Relaxed crystal structures

BiGaSe3 (P21/m), relaxed in r2SCAN+rVV10:
{"group": "P2_1/m", "cell": {"a": 5.828, "b": 4.011, "c": 12.046, "beta": 90.08}, "sites": [["Bi", "2e", 0.2469, 0.25, 0.4036], ["Ga", "2e", 0.5431, 0.25, 0.8948], ["Se", "2e", -0.1571, 0.25, 0.766], ["Se", "2e", 0.7059, 0.25, 0.0868], ["Se", "2e", 0.7552, 0.25, 0.4171]]}

BiInSe3 (P21/m), relaxed in r2SCAN+rVV10:
{"group": "P2_1/m", "cell": {"a": 6.829, "b": 4.04, "c": 10.127, "beta": 91.93}, "sites": [["Bi", "2e", 0.099, 0.25, 0.3499], ["In", "2e", 0.7433, 0.25, 0.9866], ["Se", "2e", 0.0792, 0.25, 0.8495], ["Se", "2e", 0.431, 0.25, 0.1545], ["Se", "2e", 0.74, 0.25, 0.4842]]}

InSbS3 (P21/m), relaxed in r2SCAN+rVV10:
{"group": "P2_1/m", "cell": {"a": 6.575, "b": 3.846, "c": 9.524, "beta": 91.81}, "sites": [["Sb", "2e", 0.0948, 0.25, 0.3486], ["In", "2e", 0.7411, 0.25, 0.9927], ["S", "2e", 0.076, 0.25, 0.8479], ["S", "2e", 0.4257, 0.25, 0.154], ["S", "2e", 0.7593, 0.25, 0.4888]]}

BiGaS3 (P21/m), relaxed in r2SCAN+rVV10:
{"group": "P2_1/m", "cell": {"a": 5.512, "b": 3.87, "c": 12.169, "beta": 80.93}, "sites": [["Bi", "2e", 0.2329, 0.25, 0.3824], ["Ga", "2e", 0.5829, 0.25, 0.8994], ["S", "2e", -0.0995, 0.25, 0.7658], ["S", "2e", 0.6691, 0.25, 0.0824], ["S", "2e", 0.7648, 0.25, 0.4524]]}

BiInS3 (P21/m), relaxed in r2SCAN+rVV10:
{"group": "P2_1/m", "cell": {"a": 5.551, "b": 4.041, "c": 11.998, "beta": 92.31}, "sites": [["Bi", "2e", 0.2364, 0.25, 0.4066], ["In", "2e", 0.5231, 0.25, 0.883], ["S", "2e", 0.8379, 0.25, 0.7515], ["S", "2e", 0.7287, 0.25, 0.0815], ["S", "2e", 0.7485, 0.25, 0.4252]]}

BiAlS3 (P21/m), relaxed in r2SCAN+rVV10:
{"group": "P2_1/m", "cell": {"a": 5.596, "b": 3.88, "c": 11.608, "beta": 88.34}, "sites": [["Bi", "2e", 0.2337, 0.25, 0.3942], ["Al", "2e", 0.5567, 0.25, 0.8998], ["S", "2e", 0.8514, 0.25, 0.7731], ["S", "2e", 0.6729, 0.25, 0.0892], ["S", "2e", 0.7616, 0.25, 0.4305]]}
